Relaxed structures: I4/mcm Co2B(101) on P6222 NbGe2(10-10)

2 cells of Co2B(101) on 1 of NbGe2(10-10), with [010] along [1-210]; the film is strained by +4.2% and +0.9% in the plane and −2.8% along its normal. The learned potential PET-MAD placed the film on the substrate, for up to three pairs of terminations. DFT then relaxed up to 6 Å on each side of the interface, with the rest of the substrate held and the rest of the film rigid, and the same atoms of each slab alone.

The interface (14 B, 28 Co, 18 Ge and 9 Nb atoms), relaxed in r2SCAN+rVV10:
69
Lattice="4.9569 0 0 0 6.7684 0 0 0 36" pbc="T T F"
Ge 1.027 0.1 6.507
Ge 3.935 4.42 6.505
Ge 2.486 2.259 7.147
Nb 3.677 0.01 7.915
Nb 1.284 4.504 7.913
Ge 0.004 2.255 8.39
Ge 1.223 0.018 9.287
Ge 3.737 4.491 9.288
Nb 2.477 2.256 10.072
Ge 1.209 4.512 10.704
Ge 3.753 6.767 10.706
Ge 4.956 2.255 11.377
Nb 1.239 0 12.164
Nb 3.718 4.512 12.164
Ge 2.478 2.256 12.909
Ge 1.273 4.527 13.617
Ge 3.702 6.759 13.613
Nb 0.021 2.261 14.271
Ge 1.278 0.006 15.032
Ge 3.722 4.514 15.055
Ge 2.508 2.264 15.636
Nb 3.745 0.053 16.471
Nb 1.286 4.502 16.46
Ge 0.131 2.223 17.315
Ge 1.365 6.673 17.948
Ge 3.773 4.731 18.017
Nb 2.618 2.284 18.377
Co 0.644 3.493 19.476
Co 3.328 0.029 19.566
B 4.22 1.92 19.973
B 1.607 5.415 19.951
Co 0.899 0.684 20.161
Co 3.195 4.132 20.188
Co 2.501 2.043 21.162
Co 4.927 5.424 21.163
B 1.562 4.052 21.347
B 4.142 0.651 21.369
Co 0.019 2.657 21.7
Co 2.499 6.033 21.713
Co 0.82 0.592 22.735
Co 3.28 3.968 22.732
B 1.665 2.567 23.014
B 4.145 5.947 23.025
Co 3.301 1.182 23.26
Co 0.816 4.562 23.26
Co 0.009 2.509 24.319
Co 2.488 5.894 24.319
B 1.653 1.133 24.574
B 4.131 4.518 24.574
Co 2.488 3.142 24.828
Co 0.009 6.526 24.828
Co 3.296 1.064 25.88
Co 0.818 4.448 25.88
B 4.131 3.072 26.134
B 1.653 6.456 26.134
Co 0.818 1.696 26.389
Co 3.296 5.08 26.389
Co 2.488 3.002 27.44
Co 0.009 6.386 27.44
B 4.131 1.626 27.695
B 1.653 5.01 27.695
Co 2.488 0.25 27.949
Co 0.009 3.634 27.949
Co 0.818 1.556 29.001
Co 3.296 4.941 29.001
B 4.131 0.18 29.256
B 1.653 3.565 29.256
Co 3.296 2.189 29.51
Co 0.818 5.573 29.51

The slab of P6222 NbGe2(10-10) alone (18 Ge and 9 Nb atoms), relaxed in r2SCAN+rVV10:
27
Lattice="4.9569 0 0 0 6.7684 0 0 0 25.6" pbc="T T F"
Ge 1.027 0.1 6.925
Ge 3.935 4.42 6.923
Ge 2.486 2.259 7.564
Nb 3.677 0.01 8.332
Nb 1.284 4.504 8.331
Ge 0.004 2.255 8.807
Ge 1.223 0.018 9.705
Ge 3.737 4.491 9.706
Nb 2.477 2.256 10.49
Ge 1.209 4.512 11.122
Ge 3.753 6.767 11.123
Ge 4.956 2.255 11.795
Nb 1.239 0 12.582
Nb 3.718 4.512 12.582
Ge 2.478 2.256 13.326
Ge 1.26 4.533 14.046
Ge 3.696 6.747 14.047
Nb 0 2.256 14.716
Ge 1.271 0.015 15.505
Ge 3.685 4.497 15.506
Ge 2.478 2.256 16.04
Nb 3.733 0.024 16.871
Nb 1.222 4.489 16.87
Ge 0 2.256 17.681
Ge 3.492 4.633 18.464
Ge 1.461 6.648 18.463
Nb 2.478 2.256 18.679

The strained slab of I4/mcm Co2B(101) alone (14 B and 28 Co atoms), relaxed in r2SCAN+rVV10:
42
Lattice="4.9569 0 0 0 6.7684 0 0 0 23.04" pbc="T T F"
Co 3.283 0.09 6.614
Co 0.804 3.474 6.614
B 4.199 1.989 6.892
B 1.72 5.373 6.892
Co 0.866 0.68 7.053
Co 3.345 4.065 7.053
Co 2.522 2.046 8.066
Co 0.044 5.43 8.066
B 4.168 0.669 8.351
B 1.689 4.054 8.351
Co 0.035 2.653 8.676
Co 2.514 6.038 8.676
Co 0.856 0.59 9.684
Co 3.334 3.974 9.684
B 1.704 2.58 9.939
B 4.183 5.964 9.939
Co 3.329 1.201 10.205
Co 0.851 4.585 10.205
Co 0.046 2.515 11.265
Co 2.525 5.899 11.265
B 1.69 1.139 11.52
B 4.168 4.524 11.52
Co 2.525 3.148 11.774
Co 0.046 6.532 11.774
Co 3.333 1.07 12.826
Co 0.855 4.454 12.826
B 4.168 3.078 13.081
B 1.69 6.462 13.081
Co 0.855 1.702 13.335
Co 3.333 5.086 13.335
Co 2.525 3.008 14.387
Co 0.046 6.392 14.387
B 4.168 1.632 14.641
B 1.69 5.016 14.641
Co 2.525 0.256 14.896
Co 0.046 3.64 14.896
Co 0.855 1.562 15.947
Co 3.333 4.947 15.947
B 4.168 0.186 16.202
B 1.69 3.571 16.202
Co 3.333 2.195 16.456
Co 0.855 5.579 16.456

The interface (14 B, 28 Co, 18 Ge and 9 Nb atoms), relaxed in r2SCAN+rVV10:
69
Lattice="4.9569 0 0 0 6.7684 0 0 0 35.84" pbc="T T F"
Nb 4.952 2.248 6.616
Ge 3.913 4.645 6.837
Ge 1.062 6.633 6.837
Ge 2.477 2.259 7.535
Nb 3.733 0.025 8.441
Nb 1.227 4.49 8.446
Ge 0.003 2.255 9.259
Ge 1.249 0.015 9.783
Ge 3.709 4.495 9.784
Nb 2.476 2.256 10.588
Ge 1.213 4.533 11.251
Ge 3.749 6.748 11.252
Ge 0 2.256 11.968
Nb 1.239 0 12.713
Nb 3.718 4.512 12.713
Ge 2.472 2.263 13.419
Ge 3.687 0.021 14.147
Ge 1.25 4.511 14.145
Nb 0.004 2.264 14.824
Ge 3.658 4.551 15.531
Ge 1.265 6.758 15.573
Ge 2.486 2.245 16.169
Nb 1.154 4.505 17.035
Nb 3.718 0.024 17.098
Ge 0.099 2.227 17.595
Ge 3.581 4.16 18.212
Ge 1.418 0.056 18.453
Co 2.296 2.278 19.038
Co 4.787 5.571 19.455
B 3.229 0.225 19.688
B 0.688 3.624 19.661
Co 4.772 1.504 19.787
Co 2.23 4.943 19.911
Co 1.505 0.249 20.939
Co 3.958 3.568 20.871
B 3.121 1.597 21.039
B 0.609 4.992 21.21
Co 1.516 2.963 21.393
Co 3.921 6.395 21.509
Co 4.774 1.686 22.451
Co 2.273 5.034 22.48
B 3.136 3.073 22.748
B 0.648 6.453 22.756
Co 2.291 1.086 23.006
Co 4.75 4.441 23.005
Co 1.476 3.131 24.062
Co 3.954 6.516 24.062
B 0.641 1.123 24.317
B 3.119 4.507 24.317
Co 3.954 2.499 24.571
Co 1.476 5.883 24.571
Co 2.284 1.193 25.623
Co 4.763 4.577 25.623
B 0.641 2.569 25.877
B 3.119 5.953 25.877
Co 4.763 0.561 26.132
Co 2.284 3.945 26.132
Co 3.954 2.639 27.183
Co 1.476 6.023 27.183
B 3.119 0.63 27.438
B 0.641 4.015 27.438
Co 1.476 2.006 27.693
Co 3.954 5.391 27.693
Co 4.763 0.7 28.744
Co 2.284 4.084 28.744
B 3.119 2.076 28.999
B 0.641 5.46 28.999
Co 2.284 0.068 29.253
Co 4.763 3.452 29.253

The slab of P6222 NbGe2(10-10) alone (18 Ge and 9 Nb atoms), relaxed in r2SCAN+rVV10:
27
Lattice="4.9569 0 0 0 6.7684 0 0 0 25.6" pbc="T T F"
Nb 4.952 2.248 6.938
Ge 3.913 4.645 7.158
Ge 1.062 6.633 7.158
Ge 2.477 2.259 7.856
Nb 3.733 0.025 8.762
Nb 1.227 4.49 8.767
Ge 0.003 2.255 9.58
Ge 1.249 0.015 10.104
Ge 3.709 4.495 10.105
Nb 2.476 2.256 10.909
Ge 1.213 4.533 11.572
Ge 3.749 6.748 11.573
Ge 0 2.256 12.289
Nb 1.239 0 13.034
Nb 3.718 4.512 13.034
Ge 2.479 2.256 13.784
Ge 1.266 4.516 14.5
Ge 3.691 6.764 14.5
Nb 0.001 2.255 15.116
Ge 1.269 0.023 15.924
Ge 3.69 4.488 15.923
Ge 2.48 2.255 16.64
Nb 3.783 0.004 17.307
Nb 1.177 4.505 17.307
Ge 0.003 2.254 18.05
Ge 1.43 0.103 18.673
Ge 3.531 4.405 18.671
